Relaxed point defects in TlK7Te4Hg4 (P-43m)

Each is one defect in a periodic cell, named by the atoms that it adds and removes. Nearby atoms may have rearranged, and its site needn't be the most stable one. Unless it was free, the lattice is the bulk crystal's, which may come from another functional.

One Te vacancy (Hg16K28Te15Tl4), relaxed in r2SCAN+rVV10:
63
Lattice="8.1627 -8.1627 -8.1627 8.1627 8.1627 -8.1627 8.1627 8.1627 8.1627" pbc="T T T"
Te 14.301 2.019 -10.203
K 12.241 -0.007 -8.169
K 8.166 4.057 -8.16
K 12.235 4.068 -8.163
K 16.319 4.078 -8.17
Tl 8.187 -0.04 -8.138
Hg 6.252 -6.222 -6.222
Hg 10.139 -2.073 -6.187
Hg 14.347 1.96 -6.201
Hg 18.287 6.184 -6.203
Hg 10.103 6.252 -6.222
Te 10.201 2.005 -6.124
Te 6.139 6.139 -6.124
Te 14.285 6.139 -6.143
K 8.157 -0.007 -4.085
K 12.26 -0.015 -4.066
K 8.163 4.068 -4.09
K 12.234 4.078 -4.091
K 16.325 4.073 -4.094
K 8.152 8.152 -4.096
K 16.318 8.157 -4.085
K 20.394 8.163 -4.09
K 8.112 -4.047 -4.047
K 12.279 8.112 -4.047
Hg 10.139 10.139 -2.073
Te 2.039 -2.024 -2.024
Hg 6.162 -1.954 -1.954
Te 10.17 -2.028 -2.028
Te 6.122 2.019 -2.024
Hg 10.124 1.96 -1.978
Te 14.301 2.039 -2.024
Te 10.182 6.139 -2.041
Te 18.345 6.122 -2.024
Hg 6.208 6.208 -2.001
Hg 14.371 6.162 -1.954
Hg 18.285 10.124 -1.978
Te 14.297 10.17 -2.028
Hg 1.941 1.941 -1.91
K 4.116 4.116 -0.051
Tl 0.015 0.015 0.015
K 4.067 -0.011 -0.011
Tl 8.123 0.024 0.024
K 12.22 0.003 0.003
K 8.155 4.078 -0.006
K 12.231 4.073 0
K 16.315 4.067 -0.011
Tl 8.187 8.187 -0.04
K 12.241 8.157 -0.007
K 12.26 12.26 -0.015
Hg 6.089 1.976 1.976
Te 10.168 2.038 2.038
Te 6.134 6.134 2.007
Te 14.301 6.122 2.019
Hg 10.122 6.184 1.961
Hg 14.347 10.124 1.96
Te 10.201 10.201 2.005
K 8.147 4.097 4.097
K 12.241 4.072 4.072
K 8.166 8.166 4.057
K 12.235 8.163 4.068
K 12.234 12.234 4.078
K 4.174 4.174 4.174
Hg 6.303 6.303 6.303
